Relaxed structures from a DFT study of Hf on Mo's site at the ⟨100⟩ edge dislocation in Mo (Im-3m)

They can include metastable forms and reference structures, such as a clean host or a free molecule. Learned potentials proposed many of the starting structures, and made any amorphous part.

The defect in the dipole's cell (HfMo587), relaxed in PBEsol with the first 382 atoms held:
588
Lattice="33.1361 0 0 0.0801 30.9729 2.2131 0 0 8.8525" pbc="T T T"
Mo 2.434 0.115 2.214
Mo 15.677 0.063 2.215
Mo 5.752 0.269 2.214
Mo 12.323 0.321 2.215
Mo 9.05 0.395 2.215
Mo 23.997 1.814 2.214
Mo 20.755 1.873 2.214
Mo 27.247 1.895 2.215
Mo 30.522 2.029 2.214
Mo 17.471 2.063 2.214
Mo 0.67 2.172 2.214
Mo 3.99 2.324 2.214
Mo 14.122 2.3 2.215
Mo 7.349 2.524 2.214
Mo 10.694 2.629 2.215
Mo 22.416 4.029 2.215
Mo 25.617 4.036 2.215
Mo 19.206 4.133 2.215
Mo 28.83 4.128 2.214
Mo 15.973 4.303 2.215
Mo 32.056 4.253 2.214
Mo 2.166 4.386 2.214
Mo 5.458 4.538 2.214
Mo 12.685 4.525 2.216
Mo 8.857 4.796 2.215
Mo 24.039 6.228 2.215
Mo 20.884 6.273 2.215
Mo 27.196 6.273 2.215
Mo 17.724 6.394 2.215
Mo 30.359 6.372 2.214
Mo 0.39 6.494 2.215
Mo 3.573 6.622 2.215
Mo 11.289 6.626 2.218
Mo 14.548 6.554 2.215
Mo 6.757 6.777 2.215
Mo 19.416 8.543 2.215
Mo 22.511 8.459 2.215
Mo 25.614 8.457 2.215
Mo 28.721 8.528 2.214
Mo 31.82 8.642 2.214
Mo 16.344 8.687 2.215
Mo 1.76 8.773 2.214
Mo 13.34 8.846 2.216
Mo 4.787 8.926 2.214
Mo 7.712 9.121 2.216
Mo 10.466 9.086 2.216
Mo 21.018 10.728 2.215
Mo 24.078 10.677 2.214
Mo 27.144 10.715 2.214
Mo 30.202 10.817 2.214
Mo 17.98 10.856 2.215
Mo 0.104 10.951 2.214
Mo 14.979 11.032 2.215
Mo 3.113 11.105 2.214
Mo 12.019 11.245 2.215
Mo 6.087 11.284 2.215
Mo 9.059 11.44 2.216
Mo 31.664 13.139 2.214
Mo 16.539 13.212 2.215
Mo 1.531 13.295 2.214
Mo 13.554 13.409 2.215
Mo 4.524 13.46 2.214
Mo 7.526 13.598 2.215
Mo 10.556 13.59 2.215
Mo 33.128 15.487 2.214
Mo 2.993 15.645 2.214
Mo 15.066 15.583 2.214
Mo 6.005 15.781 2.215
Mo 9.036 15.83 2.215
Mo 12.066 15.757 2.214
Mo 1.456 17.835 2.215
Mo 13.58 17.935 2.214
Mo 4.477 17.969 2.215
Mo 10.555 18.044 2.214
Mo 7.514 18.054 2.215
Mo 2.918 20.157 2.215
Mo 12.102 20.246 2.214
Mo 5.977 20.26 2.215
Mo 9.043 20.297 2.214
Mo 4.4 22.446 2.214
Mo 7.506 22.517 2.214
Mo 10.61 22.515 2.213
Mo 2.761 24.602 2.214
Mo 5.925 24.702 2.214
Mo 9.081 24.747 2.214
Mo 12.236 24.702 2.214
Mo 1.064 26.721 2.214
Mo 4.29 26.847 2.214
Mo 13.915 26.841 2.214
Mo 7.504 26.938 2.214
Mo 10.705 26.945 2.214
Mo 32.45 28.802 2.214
Mo 2.599 28.945 2.214
Mo 15.65 28.911 2.214
Mo 5.874 29.08 2.214
Mo 12.366 29.101 2.214
Mo 9.124 29.161 2.214
Mo 17.444 30.911 2.214
Mo 30.687 30.859 2.214
Mo 0.778 0.038 4.427
Mo 4.091 0.192 4.427
Mo 13.983 0.196 4.428
Mo 7.407 0.346 4.428
Mo 10.68 0.395 4.428
Mo 22.375 1.824 4.427
Mo 25.617 1.842 4.427
Mo 19.115 1.961 4.427
Mo 28.881 1.958 4.428
Mo 32.161 2.1 4.427
Mo 2.322 2.247 4.427
Mo 15.801 2.174 4.428
Mo 5.661 2.414 4.427
Mo 12.339 2.514 4.428
Mo 9 2.595 4.428
Mo 24.013 4.018 4.428
Mo 20.811 4.069 4.428
Mo 27.222 4.077 4.428
Mo 17.583 4.215 4.428
Mo 30.44 4.188 4.428
Mo 0.538 4.319 4.428
Mo 14.342 4.405 4.428
Mo 3.791 4.456 4.427
Mo 7.144 4.661 4.428
Mo 10.455 4.899 4.429
Mo 22.459 6.238 4.428
Mo 25.615 6.241 4.428
Mo 19.301 6.326 4.428
Mo 28.774 6.317 4.427
Mo 31.938 6.432 4.428
Mo 16.128 6.475 4.428
Mo 1.97 6.557 4.427
Mo 12.932 6.615 4.43
Mo 5.148 6.69 4.428
Mo 8.415 6.878 4.427
Mo 24.06 8.447 4.428
Mo 20.96 8.493 4.428
Mo 27.167 8.486 4.428
Mo 17.872 8.609 4.428
Mo 30.271 8.582 4.427
Mo 0.225 8.705 4.427
Mo 3.281 8.844 4.428
Mo 14.824 8.769 4.429
Mo 11.86 8.926 4.429
Mo 6.259 9.002 4.428
Mo 9.098 9.301 4.43
Mo 22.546 10.692 4.428
Mo 25.611 10.685 4.427
Mo 19.496 10.786 4.428
Mo 28.675 10.76 4.427
Mo 16.474 10.94 4.428
Mo 31.725 10.88 4.427
Mo 1.613 11.026 4.427
Mo 13.495 11.123 4.428
Mo 4.602 11.191 4.428
Mo 7.555 11.398 4.428
Mo 10.557 11.389 4.429
Mo 0.031 13.216 4.427
Mo 15.046 13.31 4.428
Mo 3.028 13.378 4.427
Mo 6.022 13.54 4.428
Mo 12.062 13.508 4.428
Mo 9.043 13.622 4.428
Mo 1.492 15.567 4.427
Mo 4.498 15.715 4.428
Mo 13.567 15.676 4.427
Mo 7.518 15.821 4.428
Mo 10.553 15.811 4.428
Mo 2.965 17.906 4.428
Mo 5.994 18.022 4.428
Mo 12.071 18.002 4.427
Mo 9.035 18.062 4.428
Mo 4.446 20.214 4.428
Mo 7.51 20.289 4.427
Mo 10.575 20.283 4.427
Mo 2.85 22.392 4.428
Mo 5.954 22.488 4.427
Mo 9.06 22.527 4.427
Mo 12.161 22.481 4.427
Mo 4.346 24.657 4.427
Mo 7.506 24.734 4.427
Mo 10.661 24.736 4.427
Mo 2.68 26.786 4.427
Mo 5.898 26.898 4.427
Mo 12.31 26.905 4.427
Mo 9.107 26.956 4.427
Mo 0.96 28.874 4.427
Mo 4.24 29.016 4.427
Mo 14.005 29.014 4.428
Mo 7.503 29.132 4.427
Mo 10.745 29.151 4.428
Mo 32.342 30.936 4.427
Mo 2.434 0.115 6.641
Mo 15.677 0.063 6.641
Mo 5.753 0.269 6.64
Mo 12.323 0.321 6.641
Mo 9.05 0.395 6.641
Mo 23.997 1.814 6.641
Mo 20.755 1.873 6.64
Mo 27.247 1.895 6.641
Mo 30.522 2.029 6.641
Mo 17.471 2.063 6.641
Mo 0.67 2.172 6.641
Mo 3.99 2.324 6.64
Mo 14.122 2.3 6.641
Mo 7.349 2.524 6.641
Mo 10.694 2.629 6.641
Mo 22.416 4.029 6.641
Mo 25.617 4.036 6.641
Mo 19.206 4.133 6.641
Mo 28.83 4.128 6.641
Mo 15.973 4.303 6.641
Mo 32.056 4.253 6.641
Mo 2.166 4.386 6.641
Mo 5.458 4.538 6.64
Mo 12.685 4.525 6.642
Mo 8.857 4.797 6.641
Mo 24.039 6.228 6.641
Mo 20.884 6.273 6.641
Mo 27.196 6.273 6.641
Mo 17.724 6.394 6.641
Mo 30.359 6.372 6.64
Mo 0.39 6.494 6.641
Mo 3.573 6.622 6.641
Mo 11.289 6.626 6.643
Mo 14.548 6.554 6.642
Mo 6.757 6.777 6.641
Mo 19.416 8.543 6.641
Mo 22.511 8.459 6.641
Mo 25.614 8.457 6.641
Mo 28.721 8.528 6.641
Mo 31.82 8.642 6.64
Mo 16.344 8.687 6.642
Mo 1.76 8.773 6.64
Mo 13.34 8.846 6.643
Mo 4.787 8.926 6.641
Mo 7.712 9.121 6.642
Mo 10.466 9.086 6.643
Mo 21.018 10.728 6.641
Mo 24.078 10.677 6.641
Mo 27.144 10.715 6.64
Mo 30.202 10.817 6.64
Mo 17.98 10.856 6.641
Mo 0.104 10.951 6.64
Mo 14.979 11.032 6.641
Mo 3.113 11.105 6.64
Mo 12.019 11.245 6.641
Mo 6.087 11.284 6.641
Mo 9.059 11.44 6.642
Mo 31.664 13.139 6.64
Mo 16.539 13.212 6.641
Mo 1.531 13.295 6.64
Mo 13.554 13.409 6.641
Mo 4.524 13.46 6.64
Mo 7.526 13.598 6.641
Mo 10.556 13.59 6.641
Mo 33.128 15.487 6.64
Mo 2.993 15.645 6.641
Mo 15.066 15.583 6.64
Mo 6.005 15.781 6.641
Mo 9.036 15.83 6.641
Mo 12.066 15.757 6.641
Mo 1.456 17.835 6.641
Mo 13.58 17.935 6.64
Mo 4.477 17.969 6.641
Mo 10.555 18.044 6.64
Mo 7.514 18.054 6.641
Mo 2.918 20.157 6.641
Mo 12.102 20.246 6.64
Mo 5.977 20.26 6.641
Mo 9.043 20.297 6.64
Mo 4.4 22.446 6.641
Mo 7.506 22.517 6.64
Mo 10.61 22.515 6.64
Mo 2.761 24.602 6.641
Mo 5.925 24.702 6.64
Mo 9.081 24.747 6.64
Mo 12.236 24.702 6.64
Mo 1.064 26.721 6.64
Mo 4.29 26.847 6.64
Mo 13.915 26.841 6.64
Mo 7.504 26.938 6.64
Mo 10.705 26.945 6.64
Mo 32.45 28.802 6.641
Mo 2.599 28.945 6.64
Mo 15.65 28.911 6.64
Mo 5.874 29.08 6.64
Mo 12.366 29.101 6.641
Mo 9.124 29.161 6.64
Mo 17.444 30.911 6.64
Mo 30.687 30.859 6.641
Mo 0.778 0.038 8.854
Mo 4.091 0.192 8.854
Mo 13.983 0.196 8.854
Mo 7.407 0.346 8.854
Mo 10.68 0.395 8.855
Mo 22.375 1.824 8.854
Mo 25.617 1.842 8.854
Mo 19.115 1.961 8.854
Mo 28.881 1.958 8.855
Mo 32.161 2.1 8.854
Mo 2.322 2.247 8.854
Mo 15.801 2.174 8.855
Mo 5.661 2.414 8.854
Mo 12.339 2.514 8.855
Mo 9 2.595 8.855
Mo 24.013 4.018 8.855
Mo 20.811 4.069 8.854
Mo 27.222 4.077 8.854
Mo 17.583 4.215 8.854
Mo 30.44 4.188 8.854
Mo 0.538 4.319 8.854
Mo 14.341 4.405 8.855
Mo 3.791 4.456 8.854
Mo 7.144 4.661 8.855
Mo 10.456 4.897 8.856
Mo 22.459 6.238 8.855
Mo 25.615 6.241 8.855
Mo 19.301 6.326 8.855
Mo 28.774 6.317 8.854
Mo 31.938 6.432 8.855
Mo 16.128 6.475 8.855
Mo 1.97 6.557 8.854
Mo 12.932 6.615 8.857
Mo 5.148 6.69 8.855
Mo 8.415 6.878 8.854
Mo 24.06 8.447 8.855
Mo 20.96 8.493 8.855
Mo 27.167 8.486 8.854
Mo 17.872 8.609 8.855
Mo 30.271 8.582 8.854
Mo 0.225 8.705 8.854
Mo 3.281 8.844 8.854
Mo 14.824 8.769 8.856
Mo 11.86 8.926 8.856
Mo 6.259 9.002 8.855
Mo 9.098 9.301 8.856
Mo 22.546 10.692 8.854
Mo 25.611 10.685 8.854
Mo 19.496 10.786 8.855
Mo 28.675 10.76 8.854
Mo 16.474 10.94 8.855
Mo 31.725 10.88 8.854
Mo 1.613 11.026 8.854
Mo 13.495 11.123 8.855
Mo 4.602 11.192 8.854
Mo 7.555 11.398 8.854
Mo 10.557 11.389 8.855
Mo 0.031 13.216 8.854
Mo 15.046 13.31 8.855
Mo 3.028 13.378 8.854
Mo 6.022 13.54 8.855
Mo 12.062 13.508 8.855
Mo 9.043 13.622 8.855
Mo 1.492 15.567 8.854
Mo 4.498 15.715 8.855
Mo 13.567 15.676 8.854
Mo 7.518 15.821 8.855
Mo 10.553 15.811 8.854
Mo 2.965 17.906 8.854
Mo 5.994 18.022 8.855
Mo 12.071 18.002 8.854
Mo 9.035 18.062 8.854
Mo 4.446 20.214 8.854
Mo 7.51 20.289 8.854
Mo 10.575 20.283 8.854
Mo 2.85 22.392 8.854
Mo 5.954 22.488 8.854
Mo 9.06 22.527 8.854
Mo 12.161 22.481 8.854
Mo 4.346 24.657 8.854
Mo 7.506 24.734 8.854
Mo 10.661 24.736 8.853
Mo 2.68 26.786 8.854
Mo 5.898 26.898 8.854
Mo 12.31 26.905 8.854
Mo 9.107 26.956 8.854
Mo 0.96 28.874 8.854
Mo 4.24 29.016 8.854
Mo 14.005 29.014 8.854
Mo 7.503 29.132 8.854
Mo 10.745 29.151 8.854
Mo 32.342 30.936 8.854
Mo 22.571 12.927 2.214
Mo 25.611 12.925 2.213
Mo 19.542 13.028 2.215
Mo 28.645 13.008 2.215
Mo 24.091 15.146 2.214
Mo 21.06 15.206 2.212
Mo 27.116 15.21 2.211
Mo 30.126 15.336 2.214
Mo 18.055 15.373 2.215
Mo 22.571 17.371 2.214
Mo 25.592 17.395 2.217
Mo 19.559 17.529 2.212
Mo 28.591 17.528 2.212
Mo 16.574 17.749 2.214
Mo 31.586 17.681 2.215
Mo 24.067 19.566 2.199
Mo 21.074 19.652 2.218
Mo 27.028 19.717 2.216
Mo 18.121 19.915 2.213
Mo 30.001 19.876 2.212
Mo 33.014 20.022 2.216
Mo 15.13 20.114 2.215
Mo 19.738 22.085 2.21
Mo 28.336 22.067 2.207
Mo 31.36 22.201 2.214
Mo 1.303 22.329 2.215
Mo 16.755 22.281 2.214
Mo 13.699 22.433 2.214
Mo 21.813 24.172 2.198
Mo 26.35 24.271 2.211
Mo 18.571 24.404 2.212
Mo 29.564 24.353 2.213
Mo 32.735 24.476 2.215
Mo 15.398 24.582 2.214
Mo 23.869 26.074 2.195
Mo 20.518 26.4 2.218
Mo 27.738 26.451 2.225
Mo 30.972 26.588 2.216
Mo 17.171 26.664 2.214
Mo 22.377 28.412 2.215
Mo 25.719 28.4 2.213
Mo 19.019 28.665 2.214
Mo 29.158 28.662 2.221
Mo 24.071 30.568 2.212
Mo 20.788 30.682 2.214
Mo 27.354 30.697 2.219
Mo 22.587 21.752 2.272
Mo 25.411 21.909 2.264
Mo 24.091 12.912 4.427
Mo 21.054 12.968 4.428
Mo 27.128 12.961 4.427
Mo 18.037 13.11 4.428
Mo 30.155 13.071 4.427
Mo 22.575 15.157 4.427
Mo 25.607 15.16 4.427
Mo 19.554 15.276 4.428
Mo 28.623 15.268 4.427
Mo 31.627 15.41 4.427
Mo 16.559 15.478 4.427
Mo 21.057 17.433 4.427
Mo 24.082 17.362 4.427
Mo 27.096 17.454 4.427
Mo 18.066 17.638 4.427
Mo 30.089 17.604 4.428
Mo 33.088 17.759 4.428
Mo 15.08 17.85 4.427
Mo 22.569 19.542 4.426
Mo 25.55 19.606 4.427
Mo 19.606 19.799 4.427
Mo 28.509 19.795 4.427
Mo 16.633 20.023 4.426
Mo 31.502 19.951 4.428
Mo 1.395 20.092 4.428
Mo 13.619 20.188 4.427
Mo 24.002 21.759 4.426
Mo 21.212 21.949 4.426
Mo 26.852 21.999 4.426
Mo 29.828 22.134 4.427
Mo 18.274 22.18 4.426
Mo 32.892 22.267 4.428
Mo 15.238 22.365 4.426
Mo 24.684 24.245 4.425
Mo 20.18 24.288 4.425
Mo 27.97 24.297 4.427
Mo 31.154 24.415 4.428
Mo 1.184 24.539 4.427
Mo 16.999 24.498 4.426
Mo 13.821 24.651 4.427
Mo 22.281 26.216 4.426
Mo 26.033 26.358 4.427
Mo 18.842 26.548 4.426
Mo 29.36 26.523 4.427
Mo 32.595 26.653 4.427
Mo 15.545 26.76 4.427
Mo 24.078 28.335 4.427
Mo 20.727 28.52 4.426
Mo 27.471 28.564 4.428
Mo 30.812 28.732 4.428
Mo 17.335 28.792 4.427
Mo 22.441 30.6 4.427
Mo 25.706 30.605 4.427
Mo 19.122 30.789 4.427
Mo 29.022 30.784 4.428
Mo 22.571 12.927 6.641
Mo 25.611 12.925 6.641
Mo 19.542 13.029 6.641
Mo 28.644 13.008 6.639
Mo 24.091 15.146 6.64
Mo 21.06 15.206 6.642
Mo 27.116 15.21 6.643
Mo 30.126 15.336 6.64
Mo 18.054 15.373 6.64
Mo 22.571 17.371 6.64
Mo 25.591 17.395 6.637
Mo 19.559 17.529 6.641
Mo 28.591 17.528 6.643
Mo 16.575 17.749 6.64
Mo 31.586 17.681 6.641
Mo 21.074 19.652 6.635
Mo 27.027 19.717 6.638
Mo 18.12 19.916 6.639
Mo 30.001 19.876 6.642
Mo 33.014 20.022 6.64
Mo 15.13 20.114 6.639
Mo 22.587 21.751 6.58
Mo 25.411 21.911 6.589
Mo 19.738 22.086 6.641
Mo 28.336 22.067 6.646
Mo 31.36 22.2 6.642
Mo 1.303 22.329 6.64
Mo 16.755 22.281 6.639
Mo 13.699 22.433 6.639
Mo 26.351 24.271 6.642
Mo 18.571 24.404 6.64
Mo 29.564 24.352 6.641
Mo 32.736 24.476 6.639
Mo 15.398 24.582 6.639
Mo 20.518 26.4 6.634
Mo 27.739 26.452 6.63
Mo 30.972 26.588 6.639
Mo 17.171 26.664 6.639
Mo 22.377 28.413 6.639
Mo 25.719 28.4 6.643
Mo 19.019 28.664 6.639
Mo 29.158 28.663 6.634
Mo 24.071 30.569 6.642
Mo 20.788 30.682 6.639
Mo 27.354 30.697 6.636
Mo 24.067 19.566 6.654
Mo 21.814 24.172 6.652
Mo 23.869 26.071 6.659
Mo 24.711 24.544 8.849
Mo 24.091 12.914 8.853
Mo 21.054 12.967 8.854
Mo 27.129 12.959 8.853
Mo 18.037 13.111 8.854
Mo 30.155 13.072 8.853
Mo 22.575 15.161 8.854
Mo 25.607 15.166 8.853
Mo 19.554 15.276 8.854
Mo 28.624 15.267 8.853
Mo 31.629 15.409 8.854
Mo 16.558 15.478 8.853
Mo 21.062 17.444 8.853
Mo 24.081 17.361 8.853
Mo 27.088 17.466 8.853
Mo 18.067 17.637 8.853
Mo 30.085 17.604 8.854
Mo 33.086 17.76 8.854
Mo 15.08 17.851 8.853
Mo 22.565 19.571 8.853
Mo 25.547 19.625 8.853
Mo 19.595 19.795 8.853
Mo 28.515 19.797 8.854
Mo 31.504 19.95 8.854
Mo 16.629 20.023 8.853
Mo 1.395 20.092 8.854
Mo 13.618 20.187 8.853
Mo 21.182 21.917 8.852
Hf 23.945 21.984 8.853
Mo 26.835 22.006 8.853
Mo 29.827 22.132 8.854
Mo 18.263 22.18 8.852
Mo 32.892 22.266 8.854
Mo 15.235 22.364 8.853
Mo 20.174 24.286 8.851
Mo 27.995 24.298 8.853
Mo 31.157 24.414 8.854
Mo 1.186 24.539 8.853
Mo 16.997 24.496 8.853
Mo 13.82 24.651 8.853
Mo 22.187 26.24 8.852
Mo 26.158 26.432 8.854
Mo 18.833 26.55 8.853
Mo 29.375 26.53 8.854
Mo 32.598 26.653 8.854
Mo 15.544 26.76 8.853
Mo 24.069 28.33 8.853
Mo 20.707 28.528 8.853
Mo 27.541 28.606 8.854
Mo 30.821 28.734 8.854
Mo 17.333 28.793 8.853
Mo 22.439 30.597 8.854
Mo 25.705 30.605 8.854
Mo 19.12 30.792 8.853
Mo 29.032 30.791 8.854
